Relaxed structures: MnB

The amount of Lu in MnB was varied, by putting it in place of one Mn atom in cells of 24, 16 and 8 atoms. In each cell the atoms and the lattice relaxed.

Lu substituting for Mn in MnB (Cmcm), 8.33% Lu, spin-polarized, relaxed in r2SCAN:
{"group": "Imm2", "cell": {"a": 5.942, "b": 9.111, "c": 7.84}, "sites": [["B", "2a", 0, 0, 0.941], ["B", "2b", 0, 0.5, 0.4148], ["B", "4c", 0.2463, 0, 0.8015], ["B", "4d", 0, 0.1705, 0.4491], ["B", "4d", 0, 0.3277, 0.95], ["B", "8e", 0.2406, 0.1771, 0.3165], ["Lu", "2b", 0, 0.5, 0.7191], ["Mn", "2a", 0, 0, 0.235], ["Mn", "4c", 0.2461, 0, 0.5201], ["Mn", "4d", 0, 0.167, 0.7296], ["Mn", "4d", 0, 0.3342, 0.2264], ["Mn", "8e", 0.2432, 0.164, 0.0178]]}

Lu substituting for Mn in MnB (Cmcm), 8.33% Lu, spin-polarized, relaxed in PBEsol:
{"group": "Imm2", "cell": {"a": 5.917, "b": 8.906, "c": 7.707}, "sites": [["B", "2a", 0, 0, 0.9434], ["B", "2b", 0, 0.5, 0.4138], ["B", "4c", 0.2449, 0, 0.8009], ["B", "4d", 0, 0.1694, 0.4511], ["B", "4d", 0, 0.3274, 0.9519], ["B", "8e", 0.2402, 0.1753, 0.3146], ["Lu", "2b", 0, 0.5, 0.7169], ["Mn", "2a", 0, 0, 0.2375], ["Mn", "4c", 0.247, 0, 0.5188], ["Mn", "4d", 0, 0.1689, 0.7335], ["Mn", "4d", 0, 0.3318, 0.2299], ["Mn", "8e", 0.247, 0.165, 0.0144]]}

Lu substituting for Mn in MnB (Cmcm), 8.33% Lu, spin-polarized, relaxed in r2SCAN+rVV10:
{"group": "Imm2", "cell": {"a": 5.932, "b": 9.083, "c": 7.816}, "sites": [["B", "2a", 0, 0, 0.9416], ["B", "2b", 0, 0.5, 0.4151], ["B", "4c", 0.2461, 0, 0.8013], ["B", "4d", 0, 0.1704, 0.4494], ["B", "4d", 0, 0.3278, 0.9503], ["B", "8e", 0.2405, 0.177, 0.3159], ["Lu", "2b", 0, 0.5, 0.719], ["Mn", "2a", 0, 0, 0.2351], ["Mn", "4c", 0.2461, 0, 0.5201], ["Mn", "4d", 0, 0.1672, 0.7297], ["Mn", "4d", 0, 0.3341, 0.2265], ["Mn", "8e", 0.2436, 0.1642, 0.0178]]}

Lu substituting for Mn in MnB (Cmcm), 8.33% Lu, spin-polarized, relaxed in HSE06 (doubtful):
{"group": "Imm2", "cell": {"a": 6.011, "b": 9.737, "c": 8.177}, "sites": [["B", "2a", 0, 0, 0.9359], ["B", "2b", 0, 0.5, 0.4181], ["B", "4c", 0.2492, 0, 0.8074], ["B", "4d", 0, 0.1713, 0.4414], ["B", "4d", 0, 0.3275, 0.9363], ["B", "8e", 0.2439, 0.1713, 0.3264], ["Lu", "2b", 0, 0.5, 0.7226], ["Mn", "2a", 0, 0, 0.2361], ["Mn", "4c", 0.2424, 0, 0.5213], ["Mn", "4d", 0, 0.1664, 0.7299], ["Mn", "4d", 0, 0.3315, 0.2277], ["Mn", "8e", 0.2409, 0.1636, 0.0135]]}

Lu substituting for Mn in MnB (Cmcm), 12.5% Lu, spin-polarized, relaxed in r2SCAN:
16
Lattice="-1.5347 3.9658 2.9873 1.5347 -3.9658 2.9873 6.1441 0.0023 0" pbc="T T T"
B 1.653 0.499 0.767
B 4.506 0.481 0.806
Mn 4.612 -2.814 2.241
Lu 1.532 -2.726 2.241
B 4.579 -0.571 2.241
B 1.562 -0.347 2.241
Mn -0.013 1.149 2.241
Mn 3.082 1.177 2.241
B 1.653 0.499 3.714
B 4.506 0.481 3.675
Mn 1.571 2.8 3.701
Mn 4.564 2.842 3.718
Mn 3.106 -1.166 3.768
Mn 6.099 -1.124 3.75
B 1.604 -0.59 5.228
B 4.538 -0.572 5.228

Lu substituting for Mn in MnB (Cmcm), 12.5% Lu, spin-polarized, relaxed in PBEsol:
16
Lattice="-1.4853 3.894 2.9678 1.4853 -3.894 2.9678 5.9861 0.0176 0" pbc="T T T"
B 1.596 0.5 0.75
B 4.403 0.498 0.811
Mn 4.482 -2.811 2.226
Lu 1.467 -2.651 2.226
B 4.494 -0.581 2.226
B 1.498 -0.332 2.226
Mn -0.019 1.097 2.226
Mn 2.997 1.137 2.226
B 4.403 0.498 3.641
Mn 3.036 -1.107 3.71
Mn 5.949 -1.057 3.739
B 1.596 0.5 3.702
Mn 1.55 2.787 3.709
Mn 4.464 2.837 3.681
B 1.548 -0.607 5.194
B 4.422 -0.567 5.194

Lu substituting for Mn in MnB (Cmcm), 12.5% Lu, spin-polarized, relaxed in r2SCAN+rVV10:
16
Lattice="-1.5289 3.953 2.9823 1.5289 -3.953 2.9823 6.1208 0.0023 0" pbc="T T T"
B 1.645 0.5 0.765
B 4.49 0.484 0.806
Mn 4.596 -2.808 2.237
Lu 1.525 -2.717 2.237
B 4.563 -0.573 2.237
B 1.553 -0.348 2.237
Mn -0.013 1.144 2.237
Mn 3.069 1.173 2.237
Mn 6.078 -1.119 3.743
B 1.645 0.5 3.708
B 4.49 0.484 3.668
Mn 1.566 2.792 3.696
Mn 4.549 2.834 3.713
Mn 3.094 -1.161 3.759
B 1.596 -0.593 5.219
B 4.521 -0.573 5.219

Lu substituting for Mn in MnB (Cmcm), 12.5% Lu, spin-polarized, relaxed in HSE06 (doubtful):
16
Lattice="-1.6831 4.2416 3.0465 1.6831 -4.2416 3.0465 6.7392 0.0027 0" pbc="T T T"
B 1.713 0.359 0.787
B 5.037 0.447 0.804
Mn 5.027 -2.981 2.285
Lu 1.708 -2.938 2.285
B 5.004 -0.473 2.285
B 1.749 -0.431 2.285
Mn 0.015 1.135 2.285
Mn 3.35 1.232 2.285
Mn 6.67 -1.213 3.833
B 1.713 0.359 3.783
B 5.037 0.447 3.766
Mn 4.987 3.028 3.783
Mn 1.739 3.093 3.753
Mn 3.422 -1.149 3.863
B 1.733 -0.485 5.331
B 5.01 -0.408 5.331

Lu substituting for Mn in MnB (Cmcm), 25% Lu, spin-polarized, relaxed in r2SCAN:
8
Lattice="-1.5667 4.2504 0 3.2111 0.028 -3.0234 -3.2111 -0.028 -3.0234" pbc="T T T"
Mn -1.574 3.105 -5.365
Lu -0.022 1.354 -3.779
B -3.173 3.614 -3.779
B 0.083 3.842 -3.779
B -1.62 0.344 -2.285
B 1.591 0.372 -2.25
Mn -1.574 3.105 -2.194
Mn 0.02 1.267 -0.756

Lu substituting for Mn in MnB (Cmcm), 25% Lu, spin-polarized, relaxed in PBEsol:
8
Lattice="-1.5171 4.1619 0 3.0382 0.0013 -2.982 -3.0382 -0.0013 -2.982" pbc="T T T"
Mn -1.528 3.091 -5.209
Lu -0.007 1.376 -3.728
B -3.053 3.473 -3.728
B 0.085 3.75 -3.728
B -1.544 0.37 -2.279
B 1.495 0.371 -2.195
Mn -1.528 3.091 -2.246
Mn 0.011 1.125 -0.746

Lu substituting for Mn in MnB (Cmcm), 25% Lu, spin-polarized, relaxed in r2SCAN+rVV10:
8
Lattice="-1.5608 4.2242 0 3.1979 0.0275 -3.0155 -3.1979 -0.0275 -3.0155" pbc="T T T"
Mn -1.569 3.078 -5.345
Lu -0.022 1.348 -3.769
B -3.161 3.583 -3.769
B 0.084 3.819 -3.769
B -1.614 0.352 -2.28
B 1.584 0.38 -2.243
Mn -1.569 3.078 -2.194
Mn 0.022 1.258 -0.754

Lu substituting for Mn in MnB (Cmcm), 25% Lu, spin-polarized, relaxed in HSE06 (doubtful):
8
Lattice="-1.7074 4.4698 0 3.408 -0.0042 -3.0725 -3.408 0.0042 -3.0725" pbc="T T T"
Mn -1.704 3.29 -5.403
Lu -0.004 1.373 -3.841
B -3.415 3.97 -3.841
B -0.001 4.023 -3.841
B -1.71 0.346 -2.31
B 1.698 0.342 -2.299
Mn -1.704 3.29 -2.278
Mn 0.01 1.246 -0.768
